Relaxed structures: Hf2IrGa3

In Hf2IrGa3, every Hf atom was replaced by Ti, Zr or Nb. Each began in the structure of Hf2IrGa3, and the atoms and the lattice relaxed within its symmetry.

Hf2IrGa3 (R-3m), relaxed in r2SCAN:
{"group": "R-3m", "cell": {"a": 5.187, "c": 12.644}, "sites": [["Ga", "9d", 0, 0.5, 0.5], ["Hf", "6c", 0, 0, 0.3711], ["Ir", "3a", 0, 0, 0]]}

Hf2IrGa3 (R-3m), relaxed in PBEsol:
{"group": "R-3m", "cell": {"a": 5.161, "c": 12.599}, "sites": [["Ga", "9d", 0, 0.5, 0.5], ["Hf", "6c", 0, 0, 0.371], ["Ir", "3a", 0, 0, 0]]}

Ti2IrGa3 (R-3m), relaxed in PBEsol:
{"group": "R-3m", "cell": {"a": 5.038, "c": 12.285}, "sites": [["Ga", "9d", 0, 0.5, 0.5], ["Ir", "3a", 0, 0, 0], ["Ti", "6c", 0, 0, 0.3698]]}

Zr2IrGa3 (R-3m), relaxed in PBEsol:
{"group": "R-3m", "cell": {"a": 5.203, "c": 12.619}, "sites": [["Ga", "9d", 0, 0.5, 0.5], ["Ir", "3a", 0, 0, 0], ["Zr", "6c", 0, 0, 0.3712]]}

Nb2IrGa3 (R-3m), relaxed in PBEsol:
{"group": "R-3m", "cell": {"a": 5.106, "c": 12.107}, "sites": [["Ga", "9d", 0, 0.5, 0.5], ["Ir", "3a", 0, 0, 0], ["Nb", "6c", 0, 0, 0.3786]]}

Ti2IrGa3 (R-3m), held on the lattice of Hf2IrGa3, relaxed in r2SCAN:
{"group": "R-3m", "cell": {"a": 5.187, "c": 12.645}, "sites": [["Ga", "9d", 0, 0.5, 0.5], ["Ir", "3a", 0, 0, 0], ["Ti", "6c", 0, 0, 0.3673]]}

Ti2IrGa3 (R-3m), held on the lattice of Hf2IrGa3, relaxed in PBEsol:
{"group": "R-3m", "cell": {"a": 5.161, "c": 12.599}, "sites": [["Ga", "9d", 0, 0.5, 0.5], ["Ir", "3a", 0, 0, 0], ["Ti", "6c", 0, 0, 0.367]]}
